Relaxed structures from a DFT study of these cases:
- a parallel bilayer of WSi2N4 in AbBcBbA BcCaCcB stacking; sites lettered from the bottom, anions in capitals
- a parallel bilayer of WSi2N4 midway between AbBcBbA BcCaCcB and AbBcBbA CaAbAaC stacking; sites lettered from the bottom, anions in capitals
- a parallel bilayer of WSi2N4 in AbBcBbA AbBcBbA stacking; sites lettered from the bottom, anions in capitals
- a parallel bilayer of WSi2N4 sliding from AbBcBbA BcCaCcB to AbBcBbA CaAbAaC stacking; sites lettered from the bottom, anions in capitals
- a parallel bilayer of WSi2N4 with its upper layer shifted 1/6 of the cell's long diagonal from AbBcBbA AbBcBbA stacking; sites lettered from the bottom, anions in capitals
- a parallel bilayer of WSi2N4 with its upper layer shifted 5/12 of the cell's long diagonal from AbBcBbA AbBcBbA stacking; sites lettered from the bottom, anions in capitals

They can include metastable forms, forms that only their symmetry keeps from distorting, and reference structures, such as a clean host or a free molecule. Many lattices were held, and may come from another functional.

A free-standing sheet (8 N, 4 Si and 2 W atoms), relaxed in r2SCAN+rVV10:
14
Lattice="2.5073 -1.4476 0 2.5073 1.4476 0 0 0 32" pbc="T T F"
N 0 0 7.293
Si 1.672 0 7.784
N 1.672 0 9.518
W 3.343 0 10.774
N 1.672 0 12.029
Si 1.672 0 13.763
N 0 0 14.254
N 0 0 17.746
Si 1.672 0 18.237
N 1.672 0 19.971
W 3.343 0 21.226
N 1.672 0 22.482
Si 1.672 0 24.216
N 0 0 24.707

A free-standing sheet (8 N, 4 Si and 2 W atoms), relaxed in r2SCAN+rVV10 with the layers' lateral shift held:
14
Lattice="2.5073 -1.4476 0 2.5073 1.4476 0 0 0 32" pbc="T T F"
N 0.009 0 7.413
Si 1.68 0 7.905
N 1.675 0 9.639
W 3.345 0 10.894
N 1.672 0 12.15
Si 1.66 0 13.883
N 5.002 0 14.373
N 0.848 0 17.627
Si 2.518 0 18.117
N 2.507 0 19.851
W 4.177 0 21.106
N 2.504 0 22.361
Si 2.499 0 24.095
N 0.827 0 24.587

A free-standing sheet (8 N, 4 Si and 2 W atoms), relaxed in r2SCAN+rVV10 with the layers' lateral shift held:
14
Lattice="2.5073 -1.4476 0 2.5073 1.4476 0 0 0 32" pbc="T T F"
N 5.011 0 7.519
Si 1.668 0 8.011
N 1.67 0 9.745
W 3.342 0 11
N 1.671 0 12.256
Si 1.676 0 13.989
N 0.005 0 14.479
N 2.085 0 17.521
Si 3.757 0 18.011
N 3.761 0 19.744
W 0.419 0 21
N 3.762 0 22.255
Si 3.764 0 23.989
N 2.092 0 24.481

A free-standing sheet (4 N, 2 Si and 1 W atoms), relaxed in r2SCAN+rVV10:
7
Lattice="2.4897 -1.4476 0 2.4897 1.4476 0 0 0 21" pbc="T T F"
N 4.974 0 7.012
Si 1.659 0 7.508
N 1.663 0 9.241
W 3.325 0 10.5
N 1.663 0 11.759
Si 1.659 0 13.492
N 4.974 0 13.988

A free-standing sheet (4 N, 2 Si and 1 W atoms), relaxed in r2SCAN+rVV10:
7
Lattice="2.5248 -1.4476 0 2.5248 1.4476 0 0 0 21" pbc="T T F"
N 0.005 0 7.025
Si 1.685 0 7.513
N 1.68 0 9.248
W 3.361 0 10.5
N 1.68 0 11.752
Si 1.685 0 13.487
N 0.005 0 13.975

A free-standing sheet (8 N, 4 Si and 2 W atoms), relaxed in rev-vdW-DF2:
14
Lattice="2.5192 -1.4544 0 2.5192 1.4544 0 0 0 32" pbc="T T F"
N 0 0 7.262
Si 1.679 0 7.76
N 1.679 0 9.504
W 3.359 0 10.76
N 1.679 0 12.016
Si 1.679 0 13.761
N 0 0 14.258
N 0 0 17.742
Si 1.679 0 18.239
N 1.679 0 19.984
W 3.359 0 21.24
N 1.679 0 22.496
Si 1.679 0 24.24
N 0 0 24.738

A free-standing sheet (8 N, 4 Si and 2 W atoms), relaxed in rev-vdW-DF2 with the layers' lateral shift held:
14
Lattice="2.5192 -1.4544 0 2.5192 1.4544 0 0 0 32" pbc="T T F"
N 0.008 0 7.374
Si 1.688 0 7.871
N 1.683 0 9.616
W 3.361 0 10.872
N 1.68 0 12.128
Si 1.669 0 13.872
N 5.026 0 14.37
N 0.851 0 17.63
Si 2.529 0 18.128
N 2.519 0 19.872
W 4.197 0 21.128
N 2.516 0 22.384
Si 2.511 0 24.129
N 0.832 0 24.626

A free-standing sheet (8 N, 4 Si and 2 W atoms), relaxed in rev-vdW-DF2 with the layers' lateral shift held:
14
Lattice="2.5192 -1.4544 0 2.5192 1.4544 0 0 0 32" pbc="T T F"
N 5.035 0 7.483
Si 1.676 0 7.981
N 1.678 0 9.725
W 3.358 0 10.981
N 1.679 0 12.237
Si 1.684 0 13.982
N 0.005 0 14.478
N 2.095 0 17.521
Si 3.775 0 18.019
N 3.779 0 19.763
W 0.42 0 21.019
N 3.78 0 22.275
Si 3.782 0 24.019
N 2.102 0 24.517

A free-standing sheet (4 N, 2 Si and 1 W atoms), relaxed in rev-vdW-DF2:
7
Lattice="2.5015 -1.4544 0 2.5015 1.4544 0 0 0 21" pbc="T T F"
N 4.998 0 6.995
Si 1.666 0 7.497
N 1.671 0 9.241
W 3.341 0 10.5
N 1.671 0 11.759
Si 1.666 0 13.503
N 4.998 0 14.005

A free-standing sheet (4 N, 2 Si and 1 W atoms), relaxed in rev-vdW-DF2:
7
Lattice="2.5368 -1.4544 0 2.5368 1.4544 0 0 0 21" pbc="T T F"
N 0.005 0 7.008
Si 1.693 0 7.502
N 1.688 0 9.247
W 3.377 0 10.5
N 1.688 0 11.753
Si 1.693 0 13.498
N 0.005 0 13.992

A free-standing sheet (8 N, 4 Si and 2 W atoms), relaxed in optB86b-vdW:
14
Lattice="2.5187 -1.4542 0 2.5187 1.4542 0 0 0 32" pbc="T T F"
N 0 0 7.262
Si 1.679 0 7.762
N 1.679 0 9.507
W 3.358 0 10.764
N 1.679 0 12.02
Si 1.679 0 13.765
N 0 0 14.265
N 0 0 17.735
Si 1.679 0 18.235
N 1.679 0 19.98
W 3.358 0 21.236
N 1.679 0 22.493
Si 1.679 0 24.238
N 0 0 24.738

A free-standing sheet (8 N, 4 Si and 2 W atoms), relaxed in optB86b-vdW with the layers' lateral shift held:
14
Lattice="2.5187 -1.4542 0 2.5187 1.4542 0 0 0 32" pbc="T T F"
N 0.009 0 7.373
Si 1.688 0 7.873
N 1.683 0 9.618
W 3.361 0 10.875
N 1.68 0 12.131
Si 1.668 0 13.876
N 5.025 0 14.376
N 0.851 0 17.624
Si 2.529 0 18.124
N 2.519 0 19.869
W 4.196 0 21.125
N 2.515 0 22.382
Si 2.51 0 24.127
N 0.831 0 24.627

A free-standing sheet (8 N, 4 Si and 2 W atoms), relaxed in optB86b-vdW:
14
Lattice="2.5187 -1.4542 0 2.5187 1.4542 0 0 0 32" pbc="T T F"
N 0 0 7.503
Si 1.679 0 8.003
N 1.679 0 9.748
W 3.358 0 11.004
N 1.679 0 12.261
Si 1.679 0 14.005
N 0 0 14.504
N 1.679 0 17.495
Si 3.358 0 17.995
N 3.358 0 19.74
W 0 0 20.996
N 3.358 0 22.252
Si 3.358 0 23.997
N 1.679 0 24.497

A free-standing sheet (8 N, 4 Si and 2 W atoms), relaxed in optB86b-vdW with the layers' lateral shift held:
14
Lattice="2.5187 -1.4542 0 2.5187 1.4542 0 0 0 32" pbc="T T F"
N 5.034 0 7.48
Si 1.676 0 7.98
N 1.678 0 9.725
W 3.357 0 10.981
N 1.679 0 12.238
Si 1.684 0 13.983
N 0.005 0 14.482
N 2.095 0 17.518
Si 3.775 0 18.018
N 3.778 0 19.762
W 0.42 0 21.019
N 3.779 0 22.275
Si 3.781 0 24.02
N 2.102 0 24.52

A free-standing sheet (8 N, 4 Si and 2 W atoms), relaxed in optB86b-vdW with the layers' lateral shift held:
14
Lattice="2.5187 -1.4542 0 2.5187 1.4542 0 0 0 32" pbc="T T F"
N 0 0 7.461
Si 1.679 0 7.962
N 1.679 0 9.707
W 3.358 0 10.963
N 1.679 0 12.219
Si 1.68 0 13.964
N 0 0 14.464
N 2.519 0 17.536
Si 4.199 0 18.036
N 4.198 0 19.781
W 0.839 0 21.037
N 4.198 0 22.293
Si 4.198 0 24.038
N 2.518 0 24.539

A free-standing sheet (4 N, 2 Si and 1 W atoms), relaxed in optB86b-vdW:
7
Lattice="2.5011 -1.4542 0 2.5011 1.4542 0 0 0 21" pbc="T T F"
N 4.997 0 6.991
Si 1.666 0 7.496
N 1.671 0 9.241
W 3.34 0 10.5
N 1.671 0 11.759
Si 1.666 0 13.504
N 4.997 0 14.009

A free-standing sheet (8 N, 4 Si and 2 W atoms), relaxed in LDA:
14
Lattice="2.4984 -1.4425 0 2.4984 1.4425 0 0 0 32" pbc="T T F"
N 0 0 7.252
Si 1.666 0 7.743
N 1.666 0 9.475
W 3.331 0 10.717
N 1.666 0 11.959
Si 1.666 0 13.691
N 0 0 14.182
N 0 0 17.818
Si 1.666 0 18.309
N 1.666 0 20.041
W 3.331 0 21.283
N 1.666 0 22.525
Si 1.666 0 24.257
N 0 0 24.748

A free-standing sheet (8 N, 4 Si and 2 W atoms), relaxed in LDA with the layers' lateral shift held:
14
Lattice="2.4984 -1.4425 0 2.4984 1.4425 0 0 0 32" pbc="T T F"
N 0.006 0 7.399
Si 1.671 0 7.89
N 1.668 0 9.622
W 3.333 0 10.864
N 1.666 0 12.106
Si 1.658 0 13.838
N 4.989 0 14.329
N 0.841 0 17.671
Si 2.505 0 18.162
N 2.498 0 19.894
W 4.163 0 21.136
N 2.496 0 22.378
Si 2.493 0 24.11
N 0.827 0 24.601

A free-standing sheet (8 N, 4 Si and 2 W atoms), relaxed in LDA with the layers' lateral shift held:
14
Lattice="2.4984 -1.4425 0 2.4984 1.4425 0 0 0 32" pbc="T T F"
N 4.994 0 7.545
Si 1.663 0 8.036
N 1.664 0 9.768
W 3.33 0 11.01
N 1.665 0 12.252
Si 1.67 0 13.984
N 0.004 0 14.473
N 2.078 0 17.526
Si 3.745 0 18.016
N 3.747 0 19.748
W 0.417 0 20.99
N 3.749 0 22.232
Si 3.75 0 23.964
N 2.085 0 24.455

A free-standing sheet (4 N, 2 Si and 1 W atoms), relaxed in LDA:
7
Lattice="2.4809 -1.4425 0 2.4809 1.4425 0 0 0 21" pbc="T T F"
N 4.957 0 7.028
Si 1.653 0 7.523
N 1.658 0 9.255
W 3.314 0 10.5
N 1.658 0 11.745
Si 1.653 0 13.477
N 4.957 0 13.972

A free-standing sheet (8 N, 4 Si and 2 W atoms), relaxed in r2SCAN+rVV10 with the layers' lateral shift held:
14
Lattice="2.5073 -1.4476 0 2.5073 1.4476 0 0 0 32" pbc="T T F"
N 2.507 1.438 7.464
Si 1.671 -0.009 7.956
N 1.671 -0.004 9.69
W 3.343 -0.002 10.945
N 1.671 0 12.201
Si 1.672 0.012 13.935
N 2.508 -1.434 14.424
N 2.508 0.348 17.576
Si 4.18 0.35 18.065
N 4.179 0.362 19.799
W 0.836 0.364 21.055
N 4.179 0.366 22.31
Si 4.179 0.371 24.044
N 2.507 0.371 24.536
